Relaxed surfaces of Ba7Hg31 (P-6m2)

Miller indices refer to the conventional cell with roughly a = 11.0 Å, c = 10.4 Å. A slab's termination, or an adsorbate's site, needn't be the most stable one. Unless it was free, the lattice is the bulk crystal's, which may come from another functional.

A (10-11) slab with H added as an adsorbate (14 Ba, 1 H and 62 Hg atoms), relaxed in RPBE with the first 38 atoms held:
77
Lattice="11.3874 0 0 5.6937 14.6979 0 0 0 29.9335" pbc="T T F"
Hg 5.694 2.277 3.241
Hg 7.827 10.359 5.006
Hg 14.948 10.359 5.006
Hg 11.387 0.294 5.185
Hg 3.077 6.216 5.806
Hg 8.31 6.216 5.806
Ba 11.387 7.939 7.11
Hg 11.387 11.514 7.722
Hg 5.694 5.194 7.798
Ba 5.694 12.175 7.824
Hg 8.854 13.785 8.214
Hg 13.921 13.785 8.214
Hg 5.694 0.778 8.518
Hg 8.473 10.005 8.702
Hg 14.302 10.005 8.702
Hg 11.387 4.923 8.864
Hg 11.387 0.647 9.296
Ba 3.086 3.044 9.403
Ba 8.302 3.044 9.403
Hg 8.82 6.685 9.615
Hg 13.955 6.685 9.615
Hg 11.387 8.845 10.248
Ba 5.694 8.575 10.636
Hg 7.222 12.091 11.081
Hg 15.553 12.091 11.081
Hg 5.694 4.93 11.289
Hg 11.387 2.844 11.388
Hg 2.755 0.303 11.544
Hg 8.633 0.303 11.544
Ba 11.387 12.492 11.525
Hg 5.694 1.853 11.71
Hg 8.91 9.393 12.4
Hg 13.865 9.393 12.4
Ba 11.387 6.251 12.749
Hg 2.642 3.528 12.827
Hg 8.745 3.528 12.827
Hg 3.994 6.904 13.471
Hg 7.393 6.904 13.471
Ba 5.689 14.565 13.75
Hg 5.757 10.113 13.886
Hg 8.63 12.352 13.925
Hg 14.226 12.292 14.058
Hg 11.381 9.933 14.166
Hg 7.311 0.523 14.506
Hg 4.127 0.561 14.476
Ba 5.69 3.903 14.776
Hg 11.39 3.318 14.894
Hg 8.916 5.536 15.797
Hg 2.377 5.57 15.77
Hg 11.259 7.487 16.241
Ba 14.335 9.365 16.294
Hg 5.599 11.909 16.28
Hg 11.542 12.07 16.343
Ba 8.522 9.821 16.466
Hg 5.949 7.11 16.612
Hg 2.832 2.448 16.706
Hg 8.505 2.463 16.728
Hg 8.342 13.512 16.97
Hg 14.495 13.414 17.399
Hg 11.349 1.066 17.455
Ba 5.7 0.547 17.893
Ba 11.326 4.545 18.241
H 3.792 8.591 18.689
Hg 5.68 9.523 18.755
Hg 11.488 9.287 18.98
Hg 13.978 6.755 19.148
Hg 8.462 6.783 19.199
Hg 4.54 3.944 19.304
Ba 6.045 12.994 19.489
Hg 8.027 3.368 19.984
Hg 11.905 12.537 20.324
Hg 8.689 10.653 20.351
Hg 3.342 0.607 20.815
Hg 10.812 1.512 21.338
Hg 14.942 10.831 21.352
Hg 7.962 12.287 24.048
Hg 14.913 13.433 25.317

A (10-11) slab with H added as an adsorbate (14 Ba, 1 H and 62 Hg atoms), relaxed in RPBE with the first 38 atoms held:
77
Lattice="11.3874 0 0 5.6937 14.6979 0 0 0 29.9335" pbc="T T F"
Hg 5.694 2.277 3.241
Hg 7.827 10.359 5.006
Hg 14.948 10.359 5.006
Hg 11.387 0.294 5.185
Hg 3.077 6.216 5.806
Hg 8.31 6.216 5.806
Ba 11.387 7.939 7.11
Hg 11.387 11.514 7.722
Hg 5.694 5.194 7.798
Ba 5.694 12.175 7.824
Hg 8.854 13.785 8.214
Hg 13.921 13.785 8.214
Hg 5.694 0.778 8.518
Hg 8.473 10.005 8.702
Hg 14.302 10.005 8.702
Hg 11.387 4.923 8.864
Hg 11.387 0.647 9.296
Ba 3.086 3.044 9.403
Ba 8.302 3.044 9.403
Hg 8.82 6.685 9.615
Hg 13.955 6.685 9.615
Hg 11.387 8.845 10.248
Ba 5.694 8.575 10.636
Hg 7.222 12.091 11.081
Hg 15.553 12.091 11.081
Hg 5.694 4.93 11.289
Hg 11.387 2.844 11.388
Hg 2.755 0.303 11.544
Hg 8.633 0.303 11.544
Ba 11.387 12.492 11.525
Hg 5.694 1.853 11.71
Hg 8.91 9.393 12.4
Hg 13.865 9.393 12.4
Ba 11.387 6.251 12.749
Hg 2.642 3.528 12.827
Hg 8.745 3.528 12.827
Hg 3.994 6.904 13.471
Hg 7.393 6.904 13.471
Hg 5.724 10.189 13.819
Ba 5.672 14.542 13.776
Hg 8.6 12.357 13.964
Hg 14.145 12.435 13.978
Hg 11.391 9.947 14.109
Hg 6.831 0.436 14.441
Hg 3.516 0.773 14.816
Ba 5.645 3.902 14.82
Hg 11.593 3.317 14.879
Hg 8.915 5.58 15.797
Hg 2.499 5.679 15.892
Hg 11.412 7.472 16.216
Ba 8.482 9.494 16.229
Ba 14.333 9.577 16.166
Hg 5.741 11.864 16.332
Hg 11.359 12.102 16.277
Hg 8.502 2.38 16.532
Hg 5.688 7.035 16.718
Hg 11.401 0.973 17.287
Hg 3.265 2.948 17.277
Hg 8.419 13.281 17.293
Hg 14.375 13.251 17.296
Ba 5.745 0.509 17.923
Ba 11.322 4.505 18.183
H 1.572 2.568 18.304
Hg 11.396 9.37 18.738
Hg 5.728 9.414 18.807
Hg 8.524 6.801 19.176
Ba 5.709 12.869 19.591
Hg 8.078 3.499 19.732
Hg 2.765 6.599 19.675
Hg 14.233 10.425 19.979
Hg 8.587 10.516 20.013
Hg 4.787 3.595 20.254
Hg 11.46 12.555 20.401
Hg 2.151 1.009 21.121
Hg 9.425 0.818 21.431
Hg 15.041 11.854 23.213
Hg 7.677 12.065 23.266

A (10-11) slab (14 Ba and 62 Hg atoms), relaxed in RPBE with the first 38 atoms held:
76
Lattice="11.3874 0 0 5.6937 14.6979 0 0 0 29.9335" pbc="T T F"
Hg 5.694 2.277 3.241
Hg 7.827 10.359 5.006
Hg 14.948 10.359 5.006
Hg 11.387 0.294 5.185
Hg 3.077 6.216 5.806
Hg 8.31 6.216 5.806
Ba 11.387 7.939 7.11
Hg 11.387 11.514 7.722
Hg 5.694 5.194 7.798
Ba 5.694 12.175 7.824
Hg 8.854 13.785 8.214
Hg 13.921 13.785 8.214
Hg 5.694 0.778 8.518
Hg 8.473 10.005 8.702
Hg 14.302 10.005 8.702
Hg 11.387 4.923 8.864
Hg 11.387 0.647 9.296
Ba 3.086 3.044 9.403
Ba 8.302 3.044 9.403
Hg 8.82 6.685 9.615
Hg 13.955 6.685 9.615
Hg 11.387 8.845 10.248
Ba 5.694 8.575 10.636
Hg 7.222 12.091 11.081
Hg 15.553 12.091 11.081
Hg 5.694 4.93 11.289
Hg 11.387 2.844 11.388
Hg 2.755 0.303 11.544
Hg 8.633 0.303 11.544
Ba 11.387 12.492 11.525
Hg 5.694 1.853 11.71
Hg 8.91 9.393 12.4
Hg 13.865 9.393 12.4
Ba 11.387 6.251 12.749
Hg 2.642 3.528 12.827
Hg 8.745 3.528 12.827
Hg 3.994 6.904 13.471
Hg 7.393 6.904 13.471
Ba 5.688 14.536 13.747
Hg 5.724 10.202 13.819
Hg 14.15 12.36 13.936
Hg 8.586 12.326 14.003
Hg 11.389 9.891 14.152
Hg 7.189 0.559 14.452
Hg 3.985 0.57 14.564
Ba 5.676 3.932 14.804
Hg 11.551 3.329 14.866
Hg 8.98 5.581 15.762
Hg 2.554 5.635 15.977
Ba 8.46 9.417 16.197
Ba 14.385 9.551 16.155
Hg 5.782 11.855 16.33
Hg 11.374 12.065 16.307
Hg 11.478 7.44 16.375
Hg 8.579 2.449 16.593
Hg 2.81 2.423 16.888
Hg 5.721 6.975 16.903
Hg 14.515 13.411 17.057
Hg 8.378 13.355 17.301
Hg 11.362 0.95 17.401
Ba 5.806 0.502 17.876
Ba 11.274 4.39 18.187
Hg 5.292 4.158 18.517
Hg 11.164 9.533 18.83
Hg 5.53 9.406 18.928
Hg 8.493 6.722 19.039
Ba 5.59 12.936 19.569
Hg 8.15 3.366 19.88
Hg 13.898 10.794 19.963
Hg 8.312 10.455 20.248
Hg 2.666 5.521 20.671
Hg 9.874 13.513 20.823
Hg 13.647 14.465 20.962
Hg 10.958 1.641 21.06
Hg 5.376 11.937 23.407
Hg 11.966 10.663 24.611
